Relaxed surfaces of Y4C7 (P21/c)

Miller indices refer to the conventional cell with roughly a = 3.7 Å, b = 13.7 Å, c = 6.5 Å, beta = 104.6°. A slab's termination, or an adsorbate's site, needn't be the most stable one. Unless it was free, the lattice is the bulk crystal's, which may come from another functional.

A (10-2) slab (56 C and 32 Y atoms), relaxed in r2SCAN:
88
Lattice="8.5295 0 0 0 13.7101 0 0 0 25.5468" pbc="T T F"
C 0.941 2.974 7.695
C 5.206 3.881 7.695
C 5.657 2.663 7.905
C 1.392 4.192 7.905
Y 3.202 2.173 8.047
Y 7.467 4.682 8.047
C 5.86 1.396 8.275
C 1.595 5.459 8.275
Y 0.014 0.847 8.56
Y 4.279 6.008 8.56
C 2.38 0.1 8.868
C 6.645 6.755 8.868
Y 0.804 7.578 9.074
Y 5.069 12.987 9.074
C 3.396 8.237 9.175
C 7.661 12.328 9.175
C 3.633 9.524 9.33
C 7.898 11.041 9.33
Y 6.054 8.989 9.417
Y 1.789 11.576 9.417
C 8.386 9.811 9.511
C 4.121 10.754 9.511
C 3.403 2.963 10.375
C 7.668 3.892 10.375
Y 5.724 2.274 10.653
C 8.161 2.706 10.663
C 3.896 4.149 10.663
Y 1.46 4.581 10.653
C 8.45 1.461 11.007
C 4.185 5.394 11.007
Y 2.531 0.766 11.149
Y 6.795 6.089 11.149
C 0.789 6.878 11.404
C 5.054 13.687 11.404
Y 3.279 7.603 11.736
Y 7.544 12.962 11.736
C 5.889 8.324 11.829
C 1.625 12.241 11.829
Y 0.102 9.118 12.067
Y 4.367 11.448 12.067
C 6.192 9.572 12.16
C 1.927 10.993 12.16
C 2.416 9.801 12.428
C 6.681 10.764 12.428
C 5.922 2.946 13.119
C 1.658 3.909 13.119
C 2.147 2.717 13.386
C 6.411 4.138 13.386
Y 8.237 2.262 13.48
Y 3.972 4.593 13.48
C 2.449 1.469 13.717
C 6.714 5.386 13.717
Y 5.059 0.748 13.811
Y 0.794 6.107 13.811
C 7.549 0.023 14.143
C 3.285 6.832 14.143
Y 5.808 7.621 14.398
Y 1.543 12.944 14.398
C 8.418 8.316 14.539
C 4.153 12.249 14.539
Y 2.614 9.129 14.894
C 0.178 9.561 14.883
C 4.443 11.004 14.883
Y 6.879 11.436 14.894
C 4.936 9.818 15.171
C 0.671 10.747 15.171
C 8.482 2.956 16.036
C 4.217 3.899 16.036
Y 2.285 2.134 16.13
Y 6.549 4.721 16.13
C 4.706 2.669 16.217
C 0.441 4.186 16.217
C 4.943 1.382 16.372
C 0.678 5.473 16.372
Y 7.535 0.723 16.473
Y 3.27 6.132 16.473
C 5.958 6.955 16.679
C 1.693 13.61 16.679
Y 8.324 7.702 16.987
Y 4.06 12.863 16.987
C 2.479 8.251 17.272
C 6.744 12.314 17.272
Y 5.137 9.028 17.499
Y 0.872 11.537 17.499
C 2.682 9.519 17.641
C 6.947 11.047 17.641
C 7.397 9.829 17.852
C 3.132 10.736 17.852
